Relaxed surfaces of Ir3Pt19Cu2Si12 (P-42m)

Miller indices refer to the conventional cell with roughly a = 5.7 Å, c = 17.0 Å. A slab's termination, or an adsorbate's site, needn't be the most stable one. Unless it was free, the lattice is the bulk crystal's, which may come from another functional.

A (113) slab (6 Cu, 9 Ir, 57 Pt and 36 Si atoms), relaxed in RPBE with the first 60 atoms held:
108
Lattice="8.1096 0 0 4.0548 21.1268 0 0 0 22.6459" pbc="T T F"
Ir 4.055 11.777 6.014
Ir 8.11 18.863 6.032
Ir 8.11 4.679 6.054
Pt 4.055 4.753 6.143
Pt 2.014 1.197 6.155
Pt 6.096 1.197 6.155
Pt 1.946 8.296 6.206
Pt 6.164 8.296 6.206
Pt 8.11 11.692 6.233
Pt 6.014 15.339 6.217
Pt 10.205 15.339 6.217
Pt 4.055 18.709 6.218
Si 8.11 6.962 6.647
Si 6.169 17.687 6.647
Si 10.05 17.687 6.647
Si 4.055 0.018 6.683
Si 2.003 3.565 6.684
Si 6.107 3.565 6.684
Si 2.101 10.643 6.65
Si 6.009 10.643 6.65
Si 4.055 14.038 6.651
Si 4.055 7.103 6.805
Si 8.11 14.125 6.816
Si 4.055 21.124 6.809
Pt 4.055 2.381 7.639
Pt 2.005 5.896 7.626
Pt 6.105 5.896 7.626
Pt 4.055 9.452 7.623
Pt 6.058 12.939 7.631
Pt 10.161 12.939 7.631
Pt 8.11 16.502 7.632
Pt 6.102 19.965 7.641
Pt 10.117 19.965 7.641
Pt 8.11 2.391 7.65
Cu 8.11 9.423 7.667
Cu 4.055 16.461 7.673
Pt 8.11 7.129 9.225
Ir 8.11 0.039 9.259
Pt 2.027 3.559 9.259
Pt 6.082 3.559 9.259
Ir 4.055 7.08 9.26
Pt 6.082 10.607 9.256
Pt 10.137 10.607 9.256
Pt 4.055 14.123 9.259
Ir 8.11 14.123 9.259
Pt 6.082 17.639 9.263
Pt 10.137 17.639 9.263
Pt 8.11 21.116 9.294
Si 8.11 2.335 10.088
Si 4.055 2.366 10.133
Si 2.055 5.936 10.066
Si 6.055 5.936 10.066
Si 4.055 9.385 10.058
Si 8.11 9.44 10.136
Si 6.117 12.972 10.07
Si 10.102 12.972 10.07
Si 8.11 16.421 10.078
Si 4.055 16.462 10.135
Si 6.035 20.001 10.08
Si 10.184 20.001 10.08
Pt 2.031 1.203 10.931
Pt 6.079 1.203 10.931
Pt 4.055 4.738 10.924
Pt 8.11 4.715 10.915
Pt 2.026 8.265 10.926
Pt 6.083 8.265 10.925
Pt 8.11 11.769 10.923
Pt 6.082 15.294 10.924
Pt 10.137 15.293 10.924
Pt 4.055 18.808 10.929
Cu 4.055 11.797 10.956
Cu 8.11 18.82 10.977
Pt 2.021 5.916 12.536
Pt 6.087 5.915 12.537
Pt 4.055 9.493 12.501
Ir 4.055 16.467 12.55
Pt 8.109 2.316 12.608
Ir 4.054 2.424 12.553
Ir 8.109 9.401 12.566
Pt 6.094 12.953 12.563
Pt 10.124 12.954 12.564
Pt 8.109 16.457 12.565
Pt 6.068 19.995 12.576
Pt 10.15 19.994 12.576
Si 2.117 1.274 13.415
Si 5.992 1.274 13.417
Si 8.109 4.728 13.432
Si 8.109 11.661 13.408
Si 6.006 15.339 13.415
Si 10.213 15.339 13.413
Si 4.054 18.719 13.421
Si 4.055 4.722 13.455
Si 1.988 8.277 13.455
Si 6.121 8.276 13.453
Si 4.054 11.788 13.51
Si 8.109 18.822 13.523
Cu 8.109 0.016 13.795
Cu 8.109 14.115 13.756
Pt 4.054 7.113 13.986
Pt 4.054 0.031 14.055
Pt 2.013 3.589 14.065
Pt 6.096 3.588 14.066
Pt 8.11 7.052 14.076
Pt 2.049 10.603 14.062
Pt 6.059 10.603 14.062
Pt 4.055 14.107 14.067
Pt 6.1 17.647 14.067
Pt 10.119 17.647 14.067

A (113) slab with C added as an adsorbate (1 C, 6 Cu, 9 Ir, 57 Pt and 36 Si atoms), relaxed in RPBE with the first 60 atoms held:
109
Lattice="8.1096 0 0 4.0548 21.1268 0 0 0 22.6459" pbc="T T F"
Pt 4.055 0.024 6.1
Pt 2.013 3.583 6.084
Pt 6.096 3.583 6.084
Pt 8.11 7.049 6.075
Pt 2.05 10.599 6.094
Pt 6.059 10.599 6.094
Pt 4.055 14.101 6.088
Pt 6.101 17.645 6.087
Pt 10.118 17.645 6.087
Pt 4.055 7.11 6.16
Cu 8.11 0.012 6.358
Cu 8.11 14.111 6.396
Si 8.11 18.817 6.647
Si 2.117 1.268 6.737
Si 5.993 1.268 6.737
Si 4.055 4.717 6.694
Si 8.11 4.725 6.714
Si 1.988 8.272 6.701
Si 6.122 8.272 6.701
Si 8.11 11.657 6.747
Si 4.055 11.782 6.655
Si 6.006 15.336 6.737
Si 10.214 15.336 6.737
Si 4.055 18.716 6.733
Pt 8.11 2.314 7.543
Ir 4.055 2.418 7.596
Pt 2.025 5.911 7.61
Pt 6.084 5.911 7.61
Ir 8.11 9.397 7.588
Pt 6.093 12.95 7.589
Pt 10.126 12.95 7.589
Ir 4.055 16.464 7.6
Pt 8.11 16.454 7.587
Pt 6.07 19.99 7.579
Pt 10.15 19.99 7.579
Pt 4.055 9.485 7.65
Pt 2.027 1.2 9.225
Pt 6.082 1.2 9.225
Pt 4.055 4.727 9.229
Pt 8.11 4.727 9.229
Pt 2.027 8.253 9.232
Pt 6.082 8.253 9.232
Cu 4.055 11.772 9.231
Pt 8.11 11.774 9.232
Pt 6.082 15.29 9.229
Pt 10.137 15.29 9.229
Pt 4.055 18.807 9.226
Cu 8.11 18.809 9.227
Si 4.055 2.366 10.013
Si 8.11 9.44 10.01
Si 4.055 16.462 10.011
Si 8.11 2.335 10.058
Si 2.055 5.936 10.08
Si 6.055 5.936 10.08
Si 4.055 9.385 10.088
Si 6.117 12.972 10.076
Si 10.102 12.972 10.076
Si 8.11 16.421 10.068
Si 6.035 20.001 10.066
Si 10.184 20.001 10.066
Ir 8.11 0.028 10.879
Pt 2.029 3.549 10.893
Pt 6.08 3.549 10.893
Ir 4.055 7.08 10.901
Pt 8.11 7.121 10.934
Pt 2.039 10.61 10.902
Pt 6.07 10.611 10.902
Pt 4.055 14.11 10.886
Ir 8.11 14.122 10.898
Pt 6.081 17.637 10.888
Pt 10.139 17.638 10.888
Pt 8.11 21.11 10.864
Pt 4.054 2.371 12.508
Pt 8.109 2.382 12.495
Pt 2.009 5.871 12.52
Pt 6.101 5.872 12.519
Cu 8.109 9.387 12.484
Pt 6.049 12.94 12.545
Pt 10.171 12.939 12.545
Cu 4.054 16.5 12.475
Pt 8.11 16.519 12.512
Pt 6.1 19.968 12.507
Pt 10.12 19.968 12.507
Pt 4.055 9.444 12.558
Si 0 0.002 13.331
Si 4.055 7.067 13.35
Si 8.11 14.149 13.332
Si 2.034 10.581 13.432
Si 6.076 10.58 13.432
Si 4.055 14.126 13.422
Si 4.055 0.017 13.472
Si 2.003 3.553 13.473
Si 6.106 3.553 13.472
Si 8.11 6.94 13.502
Si 6.166 17.709 13.506
Si 10.055 17.708 13.506
Pt 8.109 11.695 13.902
Pt 6.021 15.369 13.925
Pt 10.197 15.368 13.926
Pt 2.013 1.193 14
Pt 6.096 1.193 14.001
Pt 4.055 4.73 14.018
Pt 1.952 8.252 13.953
Pt 6.157 8.251 13.954
Pt 4.055 18.738 13.961
Ir 8.109 4.663 14.096
Ir 4.056 11.774 14.145
Ir 8.111 18.87 14.122
C 4.057 11.777 15.855

A (113) slab (6 Cu, 9 Ir, 57 Pt and 36 Si atoms), relaxed in RPBE with the first 60 atoms held:
108
Lattice="8.1096 0 0 4.0548 21.1268 0 0 0 22.6459" pbc="T T F"
Pt 4.055 0.024 6.1
Pt 2.013 3.583 6.084
Pt 6.096 3.583 6.084
Pt 8.11 7.049 6.075
Pt 2.05 10.599 6.094
Pt 6.059 10.599 6.094
Pt 4.055 14.101 6.088
Pt 6.101 17.645 6.087
Pt 10.118 17.645 6.087
Pt 4.055 7.11 6.16
Cu 8.11 0.012 6.358
Cu 8.11 14.111 6.396
Si 8.11 18.817 6.647
Si 2.117 1.268 6.737
Si 5.993 1.268 6.737
Si 4.055 4.717 6.694
Si 8.11 4.725 6.714
Si 1.988 8.272 6.701
Si 6.122 8.272 6.701
Si 8.11 11.657 6.747
Si 4.055 11.782 6.655
Si 6.006 15.336 6.737
Si 10.214 15.336 6.737
Si 4.055 18.716 6.733
Pt 8.11 2.314 7.543
Ir 4.055 2.418 7.596
Pt 2.025 5.911 7.61
Pt 6.084 5.911 7.61
Ir 8.11 9.397 7.588
Pt 6.093 12.95 7.589
Pt 10.126 12.95 7.589
Ir 4.055 16.464 7.6
Pt 8.11 16.454 7.587
Pt 6.07 19.99 7.579
Pt 10.15 19.99 7.579
Pt 4.055 9.485 7.65
Pt 2.027 1.2 9.225
Pt 6.082 1.2 9.225
Pt 4.055 4.727 9.229
Pt 8.11 4.727 9.229
Pt 2.027 8.253 9.232
Pt 6.082 8.253 9.232
Cu 4.055 11.772 9.231
Pt 8.11 11.774 9.232
Pt 6.082 15.29 9.229
Pt 10.137 15.29 9.229
Pt 4.055 18.807 9.226
Cu 8.11 18.809 9.227
Si 4.055 2.366 10.013
Si 8.11 9.44 10.01
Si 4.055 16.462 10.011
Si 8.11 2.335 10.058
Si 2.055 5.936 10.08
Si 6.055 5.936 10.08
Si 4.055 9.385 10.088
Si 6.117 12.972 10.076
Si 10.102 12.972 10.076
Si 8.11 16.421 10.068
Si 6.035 20.001 10.066
Si 10.184 20.001 10.066
Ir 8.11 0.027 10.88
Pt 2.028 3.554 10.896
Pt 6.08 3.554 10.896
Ir 4.055 7.079 10.893
Pt 8.11 7.128 10.934
Pt 6.079 10.605 10.901
Pt 10.139 10.604 10.901
Pt 4.055 14.114 10.891
Ir 8.11 14.122 10.887
Pt 6.081 17.632 10.889
Pt 10.138 17.633 10.889
Pt 8.11 21.109 10.864
Pt 4.054 2.374 12.509
Pt 8.109 2.383 12.496
Pt 2.008 5.891 12.523
Pt 6.102 5.89 12.522
Pt 4.055 9.447 12.529
Cu 8.108 9.42 12.484
Pt 6.063 12.934 12.52
Pt 10.156 12.933 12.519
Cu 4.053 16.45 12.476
Pt 8.11 16.495 12.518
Pt 6.1 19.957 12.507
Pt 10.12 19.957 12.507
Si 4.055 7.096 13.349
Si 8.11 14.119 13.333
Si 4.055 21.114 13.333
Si 4.054 0.01 13.466
Si 2.003 3.56 13.47
Si 6.106 3.56 13.467
Si 8.109 6.957 13.5
Si 2.1 10.637 13.5
Si 6.009 10.637 13.502
Si 4.054 14.031 13.49
Si 6.17 17.681 13.502
Si 10.05 17.68 13.504
Pt 1.946 8.29 13.945
Pt 6.162 8.289 13.945
Pt 8.109 11.685 13.924
Pt 6.013 15.334 13.933
Pt 10.204 15.332 13.933
Pt 4.055 18.699 13.932
Pt 2.013 1.19 13.99
Pt 6.095 1.19 13.99
Pt 4.054 4.745 14.008
Ir 8.109 4.672 14.093
Ir 4.055 11.773 14.136
Ir 8.11 18.856 14.118
